Relaxed structures: amorphous Hf58Y28Zr14 oxide

A learned potential made each cell by melting and quenching, and DFT then relaxed it at 0 K.

A cell of the glass, with its volume free (Hf20O65Y10Zr5), relaxed in r2SCAN+rVV10:
100
Lattice="11.0695 0 0 0 11.0695 0 0 0 11.0695" pbc="T T T"
Hf 8.841 4.991 0.438
Y 3.406 7.342 0.4
O 5.156 8.673 0.37
O 6.816 4.555 0.455
Hf 0.92 10.354 0.519
Hf 4.535 10.572 0.495
O 0.232 1.151 0.611
Hf 6.108 2.61 0.602
O 10.891 5.163 0.619
O 9.509 3.043 0.713
O 9.012 7.085 0.689
Zr 0.589 3.199 0.875
Hf 0.065 7.103 0.943
O 2.607 3.73 1.156
O 4.872 1.263 1.457
O 10.532 9.194 1.51
O 7.597 1.579 1.688
O 1.759 7.107 2.049
O 7.217 9.866 1.976
Hf 8.676 8.538 2.279
O 4.537 6.647 2.439
O 1.72 10.103 2.42
O 5.548 3.361 2.538
O 8.495 4.643 2.488
Y 6.32 5.312 2.516
O 4.596 10.283 2.644
O 0.173 3.11 2.813
Hf 9.033 2.625 2.892
Hf 6.355 0.559 3.004
Y 3.504 2.859 2.977
O 10.314 7.14 2.958
O 7.46 7.219 3.146
Y 5.63 8.496 3.322
Hf 0.429 8.849 3.543
Hf 2.883 6.534 3.618
O 9.998 1.009 3.667
O 2.076 1.444 3.966
O 3.39 8.543 4.035
O 9.57 9.42 4.042
Zr 3.068 10.736 4.06
O 2.834 4.605 4.157
O 4.784 1.171 4.306
O 7.614 1.709 4.256
Y 9.054 5.656 4.403
O 6.923 10.256 4.435
Hf 0.336 2.335 4.696
O 9.692 3.579 4.689
O 6.793 4.944 4.659
O 1.242 7.3 4.712
O 1.331 9.878 5.047
Hf 8.967 0.002 5.188
O 3.857 6.608 5.545
O 5.961 8.139 5.557
Y 6.064 2.589 5.731
Hf 5.984 6.177 6.041
Hf 2.47 8.351 6
O 3.769 10.026 6.049
O 10.625 1.015 6.062
O 1.348 3.455 6.081
Hf 5.847 10.146 6.214
O 4.779 4.304 6.267
Hf 2.885 4.874 6.343
O 8.294 6.251 6.397
O 7.503 0.322 6.652
O 9.672 9.887 6.997
O 5.068 0.893 7.181
O 2.055 6.666 7.228
Hf 0.255 0.046 7.722
O 6.858 2.846 7.678
O 1.596 9.391 7.699
O 1.891 1.118 7.906
O 10.695 4.776 7.876
O 5.916 6.134 7.984
Zr 0.762 3.155 8.108
Hf 9.267 6.128 8.123
O 5.834 9.6 8.079
O 2.754 4.129 8.205
Y 3.534 10.748 8.382
Zr 6.669 0.949 8.54
O 10.425 1.716 8.631
O 10.568 7.584 8.757
Hf 9.185 9.24 8.794
Hf 1.592 7.622 8.93
O 7.965 7.714 8.922
Y 6.332 4.342 9.152
O 3.498 8.354 9.233
Y 5.741 7.847 9.343
O 8.447 5.006 9.531
O 8.079 10.756 9.476
O 10.742 10.338 9.697
O 5.216 0.308 9.915
O 1.271 3.275 10.039
O 7.349 2.205 10.104
O 4.77 3.139 10.221
Zr 3.113 4.344 10.211
O 1.936 6.105 10.265
O 4.585 5.855 10.395
Y 9.355 1.211 10.467
O 2.742 10.682 10.79
O 1.221 8.407 10.884

A cell of the glass, with its volume free (Hf21O67Y10Zr5), relaxed in r2SCAN+rVV10:
103
Lattice="10.9049 0 0 0 10.9049 0 0 0 10.9049" pbc="T T T"
O 6.704 5.197 0.119
Hf 9.763 8.738 0.126
O 9.433 1.666 0.368
Y 8.426 3.799 0.575
O 10.868 4.425 0.615
Hf 2.359 10.503 0.569
O 7.776 8.443 0.731
Hf 2.041 3.604 0.933
O 4.924 7.027 0.966
O 2.83 8.604 1.026
O 2.286 5.602 1.193
O 7.074 0.459 1.434
O 10.738 7.632 1.558
O 3.652 0.651 1.767
O 5.459 9.417 1.853
O 9.488 10.034 1.875
Hf 10.317 1.008 2.129
O 0.857 2.443 2.242
Y 6.47 5.813 2.344
Zr 10.788 5.795 2.314
O 1.254 10.762 2.328
Y 5.581 1.611 2.519
O 6.757 3.497 2.54
O 8.931 4.937 2.452
O 3.247 3.23 2.618
Hf 7.471 9.567 2.573
Zr 4.148 8.071 2.711
Zr 2.407 1.412 3.213
O 8.892 1.816 3.269
O 7.049 7.709 3.284
Y 0 8.959 3.438
O 4.618 6.244 3.474
O 2.224 7.913 3.536
O 0.973 4.904 3.712
O 6.609 0.095 3.899
Hf 8.236 3.597 4.072
Y 3.102 4.905 4.122
O 10.184 6.811 4.125
O 10.631 0.289 4.24
O 8.744 9.46 4.277
O 4.253 1.245 4.431
O 4.509 8.915 4.61
O 7.215 5.264 4.703
Hf 8.615 0.527 5.007
O 1.799 1.773 5.105
O 4.682 3.719 5.219
Y 8.221 7.507 5.239
O 7.547 2.336 5.505
O 9.698 3.803 5.494
Hf 2.593 8.378 5.46
Hf 5.267 10.634 5.48
Zr 0.096 5.328 5.612
O 0.673 9.098 5.596
O 2.89 10.375 5.933
Zr 0.806 0.249 6.099
O 2.209 4.125 6.122
Hf 3.466 2.367 6.186
Hf 5.884 4.991 6.183
O 1.662 6.678 6.151
O 7.202 10.55 6.214
O 4.192 6.047 6.631
O 9.848 0.851 6.678
O 9.548 6.378 6.658
O 6.593 6.878 6.751
O 4.606 0.935 7.126
O 3.103 8.286 7.439
O 8.799 8.648 7.405
O 5.32 9.467 7.36
Y 8.601 2.838 7.494
O 2.102 1.421 7.693
O 0.505 5.18 7.698
Hf 2.611 5.256 7.805
Y 0.266 7.885 7.76
O 6.686 4.353 7.91
Hf 4.963 7.527 7.94
O 3.987 3.5 8.018
O 1.071 10.063 8.01
Hf 3.364 10.256 7.978
Hf 7.419 9.909 8.097
O 7.862 1.054 8.42
Y 8.213 6.51 8.444
O 10.49 2.7 8.701
O 6.676 7.905 9.125
O 1.794 6.743 9.214
Y 10.759 0.632 9.267
Hf 3.02 2.189 9.349
O 4.321 5.868 9.283
Hf 10.869 4.472 9.433
O 8.872 4.585 9.399
O 1.978 4.01 9.622
O 9.946 7.32 9.61
O 4.158 8.5 9.675
O 3.437 0.219 9.805
Hf 5.585 4.167 9.768
O 8.966 10.18 9.756
O 6.262 10.384 9.867
O 6.806 2.646 10.374
Hf 7.634 0.825 10.486
O 1.587 1.698 10.744
Hf 3.087 6.933 10.717
O 0.526 9.966 10.748
O 4.081 3.224 10.829
Hf 5.865 8.681 10.877

A cell of the glass, with its volume free (Hf21O67Y10Zr5), relaxed in r2SCAN+rVV10:
103
Lattice="10.9898 0 0 0 10.9898 0 0 0 10.9898" pbc="T T T"
Hf 10.64 10.75 0.077
O 4.041 0.797 0.175
O 6.067 3.86 0.163
O 10.175 8.671 0.344
Y 6.196 10.778 0.301
O 9.502 1.403 0.529
Hf 6.8 5.698 0.588
O 10.735 5.957 0.553
O 8.493 4.393 0.73
O 2.57 6.062 0.76
O 7.584 9.194 0.858
Y 1.177 4.167 1.02
Zr 3.293 10.193 0.973
Hf 0.928 7.483 1.234
O 1.283 9.834 1.219
O 5.092 6.73 1.342
O 7.076 1.532 1.467
O 1.176 1.788 1.722
Hf 9.011 8.776 2.145
O 5.063 9.841 2.13
O 8.05 6.872 2.16
O 10.146 10.589 2.22
O 3.03 3.963 2.361
Hf 10.14 1.705 2.501
O 10.504 3.618 2.508
Zr 3.385 5.947 2.74
O 2.488 7.939 2.716
O 1.02 5.916 2.883
O 4.629 1.641 2.963
Hf 2.716 2.108 3.004
O 2.775 10.908 3.023
Y 6.165 7.965 3.058
O 10.889 8.232 3.078
Y 9.477 5.31 3.156
Hf 0.941 10.085 3.294
Y 6.654 2.347 3.413
O 7.508 4.402 3.644
O 5.149 6.08 3.666
O 8.119 9.386 3.802
O 8.747 1.568 3.94
Hf 4.734 10.775 3.917
O 0.365 0.878 4.142
O 6.475 0.439 4.455
Hf 1.237 7.175 4.543
O 4.988 8.912 4.725
O 2.242 2.589 4.865
O 2.855 6.01 4.869
Hf 6.268 5.161 5.021
O 5.034 3.485 5.149
O 10.391 6.355 5.149
O 7.158 7.08 5.099
O 1.736 9.229 5.074
Hf 8.323 10.983 5.263
O 10.131 3.705 5.509
O 3.838 0.646 5.576
Hf 0.441 2.142 5.768
O 9.912 9.657 5.941
Y 8.952 7.711 6.305
Hf 3.735 2.645 6.415
O 7.315 4.271 6.515
Zr 5.836 8.262 6.492
O 7.223 9.747 6.5
O 9.814 1.052 6.56
O 5.186 6.26 6.624
Zr 2.775 10.254 6.614
O 7.394 1.457 6.704
O 1.364 6.721 6.705
O 1.984 3.931 6.944
Hf 0 5.092 6.863
Hf 3.289 5.636 6.977
O 1.394 0.891 7.093
Zr 8.656 2.928 7.119
O 4.431 9.464 7.38
O 9.265 5.56 7.704
Hf 10.666 10.403 7.68
O 10.739 3.112 7.754
O 4.393 4.086 7.839
O 7.308 7.537 7.814
Y 6.027 0.239 7.914
O 1.488 9.454 7.944
O 4.097 1.45 8.035
O 10.204 8.285 8.209
Y 6.831 5.483 8.293
O 3.143 6.799 8.59
Hf 1.128 7.559 8.66
O 0.466 5.646 8.904
Hf 1.101 2.479 9.149
O 8.288 3.595 9.08
O 9.54 10.533 9.337
O 6.647 9.863 9.386
Y 8.311 8.591 9.667
O 0.9 0.627 9.777
O 6.5 1.546 9.75
Y 4.527 2.714 9.885
Hf 9.738 5.076 9.938
O 5.536 6.13 9.926
O 8.098 6.356 10.137
O 2.483 3.333 10.228
O 10.826 3.395 10.371
Hf 3.89 7.09 10.542
O 1.807 8.022 10.456
O 4.305 8.989 10.765
Hf 7.794 2.615 10.945

A cell of the glass, with its volume free (Hf20O65Y10Zr5), relaxed in r2SCAN+rVV10:
100
Lattice="10.8487 0 0 0 10.8487 0 0 0 10.8487" pbc="T T T"
O 8.418 0.583 0.183
O 3.708 5.663 0.204
Hf 4.559 7.6 0.238
Y 4.446 1.48 0.283
O 6.443 5.718 0.416
Hf 2.117 4.29 0.563
Hf 7.873 4.123 0.701
O 6.279 2.788 0.804
O 6.251 8.531 0.891
Y 10.434 1.417 0.965
O 2.601 0.563 1.156
O 9.067 8.447 1.218
O 9.272 5.518 1.337
Hf 1.95 9.553 1.275
O 3.572 3.13 1.465
O 5.634 0.218 1.608
O 0.856 3.069 1.693
O 8.87 2.728 1.802
O 0.13 10.377 1.772
O 3.331 8.144 1.909
Zr 7.293 1.26 1.973
Y 4.978 4.727 2.046
O 1.715 5.586 2.029
Y 7.58 6.96 2.074
O 7.114 4.594 2.624
O 5.489 7.016 2.908
Y 2.33 1.871 3.03
Y 10.673 4.837 3.034
Hf 10.011 9.006 3.04
Y 5.184 9.327 2.98
O 8.387 10.721 2.971
O 0.031 7.139 3.087
Hf 2.096 7.061 3.381
O 1.485 9.107 3.39
O 3.733 0.108 3.827
O 6.592 2.038 3.846
O 3.641 5.414 3.801
O 8.246 8.019 3.834
O 3.872 2.823 4.213
O 1.119 3.369 4.51
Hf 7.693 3.823 4.472
O 1.283 0.705 4.736
O 3.569 8.187 4.658
O 6.171 10.316 4.661
O 9.063 2.035 4.757
O 9.35 4.792 4.772
O 6.805 5.71 4.874
Hf 4.983 6.612 4.942
O 9.926 9.868 4.879
Zr 8.177 0.118 5.025
Zr 5.009 1.266 5.021
O 1.563 6.052 5.084
Hf 2.381 9.883 5.115
Hf 2.886 4.252 5.383
Hf 0.042 1.991 5.647
Hf 7.951 7.249 5.685
O 9.944 7.423 6.13
O 5.985 7.849 6.128
O 7.183 3.566 6.405
O 4.267 5.396 6.352
O 8.025 9.275 6.517
O 3.775 10.779 6.524
O 6.535 0.983 6.586
O 4.241 2.618 6.672
O 1.29 9.14 6.67
O 9.826 0.489 6.832
Zr 0.82 6.558 6.953
O 1.498 2.203 7.116
Hf 10.026 9.269 7.062
Y 5.886 9.729 7.218
O 1.965 4.71 7.266
O 9.987 2.865 7.39
O 7.78 6.125 7.436
Hf 8.59 4.297 7.717
Hf 5.975 2.612 7.83
O 10.405 5.249 7.844
Hf 3.037 1.292 7.955
O 2.513 7.163 8.09
Y 3.745 5.363 8.538
O 0.018 7.913 8.487
Hf 0.759 3.638 8.551
Zr 9.266 1.164 8.71
O 5.787 4.445 8.693
O 7.776 2.486 8.778
O 1.948 10.805 8.88
O 4.796 1.391 8.984
Hf 1.825 8.818 8.986
O 9.342 10.003 8.985
O 5.103 7.148 9.172
O 6.487 9.891 9.221
Hf 6.86 6.219 9.251
O 2.626 3.174 9.494
O 8.443 4.809 9.694
O 10.694 2.092 9.761
O 8.214 7.574 9.792
O 0.774 5.03 10.106
O 3.382 9.036 10.372
Y 10.191 6.86 10.513
Hf 7.872 9.465 10.5
O 0.945 8.409 10.81

A cell of the glass, with its volume free (Hf21O67Y10Zr5), relaxed in r2SCAN+rVV10:
103
Lattice="10.8815 0 0 0 10.8815 0 0 0 10.8815" pbc="T T T"
O 6.969 4.485 0.085
O 2.133 1.843 0.158
Hf 3.012 5.434 0.188
Hf 0.081 8.32 0.186
Hf 5.91 2.824 0.427
O 9.873 3.847 0.406
Hf 8.127 10.578 0.512
O 1.724 6.937 0.596
O 4.63 0.82 0.734
Y 5.21 8.123 0.662
Hf 2.652 10.528 0.808
O 7.59 1.701 0.862
O 9.731 6.885 0.898
O 9.678 9.735 1.37
O 10.686 1.501 1.523
O 2.545 4.212 1.732
O 1.177 9.1 1.743
O 6.899 7.593 1.899
O 3.708 9.131 1.875
O 4.105 6.3 1.954
Hf 1.58 2.47 2.164
O 5.3 3.536 2.223
O 6.858 10.36 2.153
O 8.47 5.014 2.295
Y 9.159 2.869 2.434
O 1.869 0.429 2.542
Y 6.392 5.581 2.631
Hf 2.436 7.606 2.637
Hf 10.824 10.529 2.85
Zr 9.352 6.686 3.024
Y 5.501 1.239 3.259
O 0.452 6.9 3.337
O 0.344 3.659 3.36
O 3.105 2.373 3.468
Hf 3.758 4.402 3.5
Zr 7.136 8.897 3.545
O 7.375 2.244 3.675
O 9.711 0.956 3.842
O 9.174 8.72 3.752
O 2.566 6.022 3.977
O 7.573 6.852 4.129
O 2.802 8.538 4.424
O 5.12 5.626 4.464
O 0.499 9.743 4.632
Hf 0.798 5.196 4.708
O 4.982 2.962 4.784
O 6.962 10.627 4.786
O 5.683 8.326 4.938
O 9.776 5.885 5.018
O 4.009 0.346 5.163
Hf 8.265 1.296 5.161
O 2.5 4.091 5.296
Hf 3.225 2.245 5.605
O 7.354 4.721 5.615
Hf 2.239 10.122 5.551
O 9.302 3.022 5.723
Y 10.329 8.116 5.684
O 1.481 1.256 5.78
Hf 6.552 6.646 5.88
Y 3.43 6.947 5.94
O 1.141 6.759 6.251
Hf 5.896 3.656 6.424
Y 5.541 10.023 6.379
O 6.763 1.8 6.522
Hf 0.014 2.333 6.83
O 0.299 4.453 6.773
O 3.496 9.126 6.909
O 9.602 0.733 7.027
Hf 8.96 4.744 6.967
O 5.154 5.535 7.016
O 8.225 6.711 7.078
O 9.176 9.066 7.296
O 1.082 9.717 7.291
O 4.017 2.961 7.362
O 6.027 8.009 7.474
O 7.262 3.999 8.067
Hf 0.963 5.883 8.244
O 2.791 6.894 8.176
O 6.719 10.489 8.211
Y 7.865 1.788 8.41
O 1.258 2.041 8.42
O 9.68 3.047 8.358
Zr 10.323 10.184 8.482
Zr 7.677 8.356 8.567
O 3.611 0.616 8.67
Hf 2.436 8.815 8.658
O 9.882 5.613 8.92
Y 5.806 5.444 9.145
O 0.614 7.791 9.092
Hf 3.075 2.51 9.163
O 5.951 1.894 9.501
O 1.883 4.537 9.496
Zr 5.239 0.022 9.667
O 9.305 0.678 9.804
O 7.423 6.775 9.803
O 9.273 9.05 9.887
O 3.794 9.375 10.133
O 1.181 10.021 10.134
Y 10.805 2.288 10.223
O 4.328 3.835 10.262
O 4.446 6.577 10.28
O 6.661 9.496 10.472
Hf 8.844 5.433 10.702

A cell of the glass, with its volume free (Hf21O67Y10Zr5), relaxed in r2SCAN+rVV10:
103
Lattice="10.9047 0 0 0 10.9047 0 0 0 10.9047" pbc="T T T"
Y 3.852 0.481 0.158
O 9.201 3.943 0.238
Zr 9.065 6.076 0.158
O 10.05 7.791 0.294
Y 8.247 1.03 0.527
Hf 0.705 9.341 0.571
Hf 0.212 3.185 0.669
O 5.253 7.442 0.809
O 2.808 9.491 0.779
O 3.167 5.994 0.905
O 6.408 10.73 0.879
O 7.269 5.373 1.346
O 7.545 8.502 1.523
O 9.787 10.296 1.489
Hf 1.159 6.192 1.583
O 1.234 0.145 1.886
O 6.956 2.562 1.907
O 3.421 1.889 2.012
O 9.77 2.229 1.978
O 9.916 5.77 2.083
O 1.263 4 2.224
Hf 8.368 3.922 2.257
O 0.78 8.11 2.288
Y 9.419 8.22 2.597
O 4.621 10.768 2.559
Hf 6.346 9.614 2.73
Y 4.441 6.246 2.821
Hf 10.479 0.514 3.067
Hf 5.381 1.889 3.086
O 4.455 3.927 3.147
Zr 2.756 0.021 3.298
O 2.256 6.238 3.373
Hf 2.633 3.193 3.492
O 5.139 8.271 3.611
O 6.89 0.407 3.695
O 1.125 1.426 4.205
O 8.315 4.401 4.186
O 7.7 8.778 4.2
O 10.285 9.752 4.158
O 3.746 1.464 4.416
O 5.893 5.979 4.411
O 2.477 9.293 4.354
O 9.347 1.479 4.499
O 10.338 7.173 4.491
Zr 1.521 7.654 4.691
O 6.152 2.471 4.941
O 0.165 3.936 5.175
Hf 6.231 7.712 5.247
Zr 9.667 5.423 5.388
Hf 7.582 1.027 5.543
O 2.845 3.652 5.476
Y 6.563 4.459 5.755
Hf 9.496 8.696 5.787
Hf 10.67 2.079 5.883
O 2.764 6.494 5.931
O 8.152 7.116 5.96
O 8.619 10.362 6.378
Y 4.159 1.994 6.505
O 4.78 8.561 6.459
O 0.677 8.72 6.534
O 6.079 0.464 6.785
Hf 1.664 4.619 6.777
O 0.15 6.019 6.753
O 8.852 2.073 6.903
O 8.415 4.885 6.941
O 5.927 6.331 7.031
O 3.38 10.876 7.01
O 0.522 0.68 7.293
O 5.546 3.417 7.403
Hf 3.977 6.94 7.473
O 0.24 3.297 7.649
Hf 1.803 9.967 7.775
O 9.326 8.247 7.873
Zr 5.129 10.049 7.929
O 2.743 3.175 8.092
Hf 7.81 6.761 8.053
O 2.245 5.821 8.328
O 6.67 8.695 8.351
Y 9.451 10.582 8.404
O 3.028 8.463 8.506
Y 9.089 3.571 8.716
Y 0.315 7.222 8.712
Hf 1.329 1.932 8.907
O 9.505 5.867 9.08
O 4.908 1.135 9.171
Hf 5.926 2.848 9.219
O 7.074 4.761 9.288
O 0.357 9.521 9.33
O 2.28 0.269 9.429
O 4.489 6.383 9.415
O 7.686 2.049 9.562
O 10.444 1.859 9.944
O 4.856 9.516 10.005
Y 2.867 4.618 10.058
O 7.433 7.076 10.132
O 8.286 10.227 10.058
O 4.926 3.889 10.632
Hf 3.56 7.931 10.634
Hf 6.805 9.03 10.559
O 1.966 2.681 10.668
Hf 5.948 5.674 10.713
O 1.551 7.514 10.698
O 0.636 5.034 10.784
